Relaxed crystal structures

Rb2Se (Fm-3m), relaxed in PBE:
{"group": "Fm-3m", "cell": {"a": 8.117}, "sites": [["Rb", "8c", 0.25, 0.25, 0.25], ["Se", "4a", 0, 0, 0]]}

Rb3Sb (P63/mmc), relaxed in PBE:
{"group": "P6_3/mmc", "cell": {"a": 6.426, "c": 11.376}, "sites": [["Rb", "2b", 0, 0, 0.25], ["Rb", "4f", "1/3", "2/3", 0.5806], ["Sb", "2c", "1/3", "2/3", 0.25]]}

RbCaSb (P4/nmm), relaxed in PBE:
{"group": "P4/nmm", "origin": 2, "cell": {"a": 5.405, "c": 8.558}, "sites": [["Rb", "2c", 0.25, 0.25, 0.6354], ["Ca", "2a", 0.75, 0.25, 0], ["Sb", "2c", 0.25, 0.25, 0.1955]]}

RbMgSb (P4/nmm), relaxed in PBE:
{"group": "P4/nmm", "origin": 2, "cell": {"a": 4.917, "c": 8.649}, "sites": [["Rb", "2c", 0.25, 0.25, 0.6505], ["Mg", "2a", 0.75, 0.25, 0], ["Sb", "2c", 0.25, 0.25, 0.1894]]}

Rb2P3 (Fmmm), relaxed in PBE:
{"group": "Fmmm", "cell": {"a": 9.796, "b": 14.891, "c": 9.084}, "sites": [["Rb", "8f", 0.25, 0.25, 0.25], ["Rb", "8g", 0.2765, 0, 0], ["P", "8h", 0, 0.1467, 0], ["P", "16m", 0, 0.073, 0.2069]]}

RbZnP (P63/mmc), relaxed in PBE:
{"group": "P6_3/mmc", "cell": {"a": 4.125, "c": 10.955}, "sites": [["Rb", "2a", 0, 0, 0], ["Zn", "2d", "1/3", "2/3", 0.75], ["P", "2c", "1/3", "2/3", 0.25]]}

Rb2MgZnP2 (Pmmn), relaxed in PBE:
{"group": "Pmmn", "origin": 2, "cell": {"a": 4.244, "b": 10.968, "c": 7.413}, "sites": [["Rb", "4e", 0.25, -0.0045, 0.7408], ["Zn", "2a", 0.25, 0.25, 0.4182], ["Mg", "2b", 0.75, 0.25, 0.9185], ["P", "2a", 0.25, 0.25, 0.096], ["P", "2b", 0.75, 0.25, 0.5766]]}

RbMgP (P63/mmc), relaxed in PBE:
{"group": "P6_3/mmc", "cell": {"a": 4.39, "c": 10.962}, "sites": [["Rb", "2a", 0, 0, 0], ["Mg", "2d", "1/3", "2/3", 0.75], ["P", "2c", "1/3", "2/3", 0.25]]}

Rb2CuP (Cmcm), relaxed in PBE:
{"group": "Cmcm", "cell": {"a": 10.472, "b": 7.558, "c": 6.116}, "sites": [["Rb", "8g", 0.1677, 0.8512, 0.25], ["Cu", "4b", 0, 0.5, 0], ["P", "4c", 0, 0.2814, 0.25]]}

RbCuO (I4/mmm), relaxed in PBE:
{"group": "I4/mmm", "cell": {"a": 9.627, "c": 5.916}, "sites": [["Rb", "8j", 0.1955, 0.5, 0], ["Cu", "8h", 0.135, 0.135, 0], ["O", "8i", 0.2705, 0, 0]]}

RbSb (P212121), relaxed in PBE:
{"group": "P2_12_12_1", "cell": {"a": 7.501, "b": 7.357, "c": 13.027}, "sites": [["Rb", "4a", 0.3978, 0.9184, 0.0416], ["Rb", "4a", 0.1496, 0.6538, 0.3309], ["Sb", "4a", 0.3056, 0.1586, 0.2854], ["Sb", "4a", 0.4236, 0.4197, 0.1321]]}
